Relaxed point defects in Fe2Pt (I41/amd)

Each is one defect in a periodic cell, named by the atoms that it adds and removes. Nearby atoms may have rearranged, and its site needn't be the most stable one. Unless it was free, the lattice is the bulk crystal's, which may come from another functional.

One interstitial Ne atom (Fe72NePt36, net moment 227.9 μB), relaxed in r2SCAN with the lattice free:
109
Lattice="-11.1937 0 0 5.5968 5.5968 11.6438 0 22.3873 23.2876" pbc="T T T"
Pt -9.333 0.916 1.039
Pt -5.595 0.917 1.023
Pt -1.877 0.917 1.023
Fe -9.333 2.807 2.926
Fe -5.601 2.786 2.94
Fe -1.872 2.786 2.94
Fe -7.436 2.79 4.849
Fe -0.036 2.79 4.849
Fe -3.736 2.796 4.867
Pt -7.452 4.657 6.818
Pt -3.736 4.657 6.814
Pt -0.021 4.657 6.818
Fe -5.556 4.657 8.748
Fe -1.916 4.657 8.748
Fe 1.861 4.657 8.731
Fe -7.359 6.454 8.712
Fe -3.736 6.477 8.719
Fe -0.114 6.454 8.712
Fe -9.333 7.896 8.731
Fe -5.533 8.28 8.754
Fe -1.939 8.28 8.754
Pt -7.477 8.39 10.605
Pt -3.736 8.373 10.649
Pt 0.004 8.39 10.605
Fe 1.861 6.461 10.708
Fe -5.565 10.254 10.742
Fe -1.907 10.254 10.742
Fe -5.593 6.514 10.754
Fe -1.88 6.514 10.754
Fe -9.333 10.254 11.016
Fe -5.604 8.357 12.618
Fe -1.869 8.357 12.618
Fe 1.861 8.35 12.633
Pt -7.411 10.254 12.679
Pt -3.736 10.254 12.663
Pt -0.062 10.254 12.679
Fe -5.586 10.254 14.54
Fe -1.886 10.254 14.54
Fe 1.861 10.254 14.517
Fe -7.469 12.125 14.584
Fe -3.736 12.104 14.57
Fe -0.004 12.125 14.584
Pt -3.736 10.254 16.447
Pt 0.005 10.254 16.428
Pt 3.716 10.254 16.428
Pt -3.736 13.928 16.431
Pt -7.477 13.992 16.444
Pt 0.004 13.992 16.444
Fe -5.633 12.121 16.493
Fe -1.84 12.121 16.493
Fe 1.861 12.116 16.511
Fe -9.333 15.851 16.545
Fe -3.736 15.851 18.094
Fe -3.736 12.083 18.368
Fe 0.004 12.111 18.356
Fe 3.717 12.111 18.356
Fe -7.53 15.851 18.402
Fe 0.057 15.851 18.402
Pt -5.6 13.995 18.505
Pt -1.873 13.995 18.505
Pt 1.861 13.953 18.485
Pt -9.333 17.749 18.485
Pt -5.6 17.707 18.505
Pt -1.873 17.707 18.505
Fe -6.095 15.851 20.38
Ne -3.736 15.851 20.377
Fe -1.378 15.851 20.38
Fe 1.861 15.851 20.379
Fe -7.536 17.825 20.398
Fe 0.064 17.825 20.398
Fe -3.736 18.209 20.374
Pt -5.593 17.715 22.249
Pt -1.88 17.715 22.249
Pt 1.861 17.732 22.292
Fe -7.477 19.591 22.397
Fe -3.736 19.644 22.352
Fe 0.004 19.591 22.397
Fe -7.471 21.448 24.243
Fe -3.736 21.448 24.209
Fe -0.001 21.448 24.243
Fe -0.007 17.748 24.261
Fe 3.728 17.748 24.261
Fe -3.736 17.755 24.277
Pt -5.595 19.591 24.31
Pt -1.877 19.591 24.31
Pt 1.861 19.592 24.326
Fe -3.736 19.586 26.181
Fe -0.011 19.583 26.17
Fe 3.732 19.583 26.17
Fe -5.598 21.448 26.217
Fe -1.875 21.448 26.217
Fe 1.861 21.448 26.237
Fe -7.462 23.312 26.17
Fe -3.736 23.309 26.181
Fe -0.011 23.312 26.17
Fe -0.043 21.448 28.121
Fe 3.764 21.448 28.121
Pt -5.593 23.307 28.087
Pt -1.88 23.307 28.087
Pt 1.861 23.37 28.075
Fe -5.593 25.188 30
Fe -1.88 25.188 30
Fe 1.861 25.215 30.012
Fe -3.736 25.225 32.006
Fe -0.114 25.248 32
Fe 3.835 25.248 32
Pt -3.736 27.045 33.94
Pt -0.037 27.045 33.913
Pt 3.758 27.045 33.913
